Relaxed crystal structures

Hf5Si4 (Pnma), relaxed in r2SCAN:
{"group": "Pnma", "cell": {"a": 6.838, "b": 13.33, "c": 6.979}, "sites": [["Hf", "4c", 0.1639, 0.25, -0.0019], ["Hf", "8d", -0.0038, 0.0968, 0.6764], ["Hf", "8d", 0.1628, 0.6241, 0.8241], ["Si", "4c", 0.0398, 0.25, 0.3909], ["Si", "4c", 0.2937, 0.25, 0.6357], ["Si", "8d", 0.1698, 0.0389, 0.0306]]}

Hf2Ta3Si4 (Pnma), relaxed in r2SCAN:
{"group": "Pnma", "cell": {"a": 6.637, "b": 12.96, "c": 6.801}, "sites": [["Ta", "4c", 0.1632, 0.25, 0.0031], ["Hf", "8d", 0.0048, 0.0935, 0.6722], ["Ta", "8d", 0.1631, 0.6236, 0.8276], ["Si", "4c", 0.0397, 0.25, 0.3876], ["Si", "4c", 0.297, 0.25, 0.6393], ["Si", "8d", 0.1712, 0.0384, 0.0359]]}

Lu2Hf3Si4 (Pnma), relaxed in r2SCAN:
{"group": "Pnma", "cell": {"a": 6.994, "b": 13.62, "c": 7.154}, "sites": [["Hf", "4c", 0.1581, 0.25, 0.0011], ["Lu", "8d", -0.0124, 0.0964, 0.6761], ["Hf", "8d", 0.1692, 0.6249, 0.8226], ["Si", "4c", 0.0339, 0.25, 0.3839], ["Si", "4c", 0.286, 0.25, 0.6306], ["Si", "8d", 0.1586, 0.0407, 0.0316]]}

Lu2Hf2WSi4 (Pnma), relaxed in r2SCAN:
{"group": "Pnma", "cell": {"a": 6.801, "b": 13.413, "c": 7.032}, "sites": [["W", "4c", 0.1535, 0.25, 0.0066], ["Lu", "8d", -0.0092, 0.0973, 0.6763], ["Hf", "8d", 0.1724, 0.6262, 0.8264], ["Si", "4c", 0.0263, 0.25, 0.3908], ["Si", "4c", 0.288, 0.25, 0.6379], ["Si", "8d", 0.1601, 0.0427, 0.0315]]}

Sc2Ti3Si4 (Pnma), relaxed in r2SCAN:
{"group": "Pnma", "cell": {"a": 6.672, "b": 13.003, "c": 6.829}, "sites": [["Ti", "4c", 0.1627, 0.25, 0.0073], ["Sc", "8d", -0.0042, 0.0959, 0.6745], ["Ti", "8d", 0.164, 0.6269, 0.8249], ["Si", "4c", 0.0376, 0.25, 0.3829], ["Si", "4c", 0.2939, 0.25, 0.6336], ["Si", "8d", 0.1636, 0.0398, 0.0357]]}

Sc2Ti3Si4 (Pnma), relaxed in LDA:
{"group": "Pnma", "cell": {"a": 6.572, "b": 12.776, "c": 6.707}, "sites": [["Ti", "4c", 0.1612, 0.25, 0.0071], ["Sc", "8d", -0.0043, 0.0948, 0.6745], ["Ti", "8d", 0.164, 0.6273, 0.8266], ["Si", "4c", 0.0356, 0.25, 0.3841], ["Si", "4c", 0.2945, 0.25, 0.637], ["Si", "8d", 0.1641, 0.0406, 0.0362]]}

Y2Sc3Si4 (Pnma), relaxed in LDA:
{"group": "Pnma", "cell": {"a": 6.967, "b": 13.715, "c": 7.253}, "sites": [["Sc", "4c", 0.1632, 0.25, -0.0022], ["Y", "8d", -0.0107, 0.0966, 0.6757], ["Sc", "8d", 0.1692, 0.6255, 0.8235], ["Si", "4c", 0.0342, 0.25, 0.3843], ["Si", "4c", 0.2864, 0.25, 0.6272], ["Si", "8d", 0.1578, 0.039, 0.036]]}

Sc2TiTa2Si4 (Pnma), relaxed in r2SCAN:
{"group": "Pnma", "cell": {"a": 6.668, "b": 13.074, "c": 6.822}, "sites": [["Ti", "4c", 0.1623, 0.25, 0.0085], ["Sc", "8d", -0.0029, 0.0956, 0.6723], ["Ta", "8d", 0.163, 0.6251, 0.822], ["Si", "4c", 0.0392, 0.25, 0.385], ["Si", "4c", 0.2948, 0.25, 0.6342], ["Si", "8d", 0.1661, 0.0395, 0.0315]]}

Lu2TiTa2Si4 (Pnma), relaxed in r2SCAN:
{"group": "Pnma", "cell": {"a": 6.754, "b": 13.197, "c": 6.927}, "sites": [["Ti", "4c", 0.1629, 0.25, 0.0103], ["Lu", "8d", -0.0036, 0.0961, 0.6714], ["Ta", "8d", 0.1624, 0.6251, 0.8215], ["Si", "4c", 0.0406, 0.25, 0.3791], ["Si", "4c", 0.2957, 0.25, 0.6274], ["Si", "8d", 0.164, 0.04, 0.034]]}

Er2TiTa2Si4 (Pnma), relaxed in r2SCAN:
{"group": "Pnma", "cell": {"a": 6.803, "b": 13.272, "c": 6.988}, "sites": [["Ti", "4c", 0.1628, 0.25, 0.0115], ["Er", "8d", -0.0044, 0.0964, 0.6707], ["Ta", "8d", 0.1626, 0.6252, 0.8214], ["Si", "4c", 0.0408, 0.25, 0.3761], ["Si", "4c", 0.2958, 0.25, 0.6226], ["Si", "8d", 0.1623, 0.0404, 0.0354]]}

Lu2TiTa2Si4 (P41212), relaxed in r2SCAN:
{"group": "P4_12_12", "cell": {"a": 6.939, "c": 12.792}, "sites": [["Lu", "8b", 0.0031, 0.3409, 0.0328], ["Ti", "4a", 0.6727, 0.6727, 0], ["Ta", "8b", 0.0065, 0.1509, 0.6263], ["Si", "8b", 0.046, 0.7041, 0.937], ["Si", "8b", 0.1384, 0.2032, 0.8181]]}

Lu2TiTa2Si4 (P21), relaxed in r2SCAN:
{"group": "P2_1", "cell": {"a": 6.928, "b": 6.941, "c": 6.766, "beta": 108.81}, "sites": [["Lu", "2a", 0.3118, 0.17, 0.1853], ["Lu", "2a", 0.6892, 0.8292, 0.3163], ["Ta", "2a", 0.0004, 0.0006, 0.7489], ["Ti", "2a", 0.2458, 0.6788, 0.0029], ["Ta", "2a", 0.7558, 0.3227, 0.498], ["Si", "2a", 0.007, 0.1257, 0.3761], ["Si", "2a", 0.9912, 0.8753, 0.118], ["Si", "2a", 0.4178, 0.535, 0.3833], ["Si", "2a", 0.5813, 0.4659, 0.1148]]}

Lu2TiTa2Si4 (P41), relaxed in r2SCAN:
{"group": "P4_1", "cell": {"a": 6.939, "c": 12.793}, "sites": [["Lu", "4a", 0.0003, 0.8396, 0.033], ["Lu", "4a", 0.3422, 0.4999, 0.968], ["Ta", "4a", 0.6727, 0.1715, 0.0004], ["Ti", "4a", 0.0069, 0.6518, 0.6268], ["Ta", "4a", 0.1522, 0.5087, 0.3746], ["Si", "4a", 0.0476, 0.2021, 0.9376], ["Si", "4a", 0.7066, 0.5444, 0.0642], ["Si", "4a", 0.1367, 0.704, 0.8192], ["Si", "4a", 0.2044, 0.634, 0.1815]]}
